Relaxed surfaces of SrAs2Ta2O9 (R-3m)

Miller indices refer to the conventional cell with roughly a = 5.5 Å, c = 23.2 Å. A slab's termination, or an adsorbate's site, needn't be the most stable one. Unless it was free, the lattice is the bulk crystal's, which may come from another functional.

A (0001) slab (4 As, 18 O, 2 Sr and 4 Ta atoms), relaxed in r2SCAN:
28
Lattice="5.4974 0 0 -2.7487 4.7609 0 0 0 29.7755" pbc="T T F"
As 0 0 7.705
O 0 1.506 8.636
O -1.445 4.008 8.636
O 1.445 4.008 8.636
Ta 0 3.174 9.684
Sr 0 0 10.868
O 2.749 0 10.869
O -1.374 2.381 10.869
O 1.374 2.381 10.869
Ta 2.749 1.587 12.053
O 1.304 0.753 13.1
O 4.193 0.753 13.1
O 2.749 3.255 13.1
As 0 0 14.034
As 0 3.174 15.741
O -1.304 2.421 16.675
O 1.304 2.421 16.675
O 0 4.68 16.675
Ta 2.749 1.587 17.723
O 1.374 0.793 18.907
O 4.123 0.793 18.907
Sr 0 3.174 18.908
O 2.749 3.174 18.907
Ta 0 0 20.091
O 0 1.668 21.139
O -1.304 3.927 21.139
O 1.304 3.927 21.139
As 0 3.174 22.071
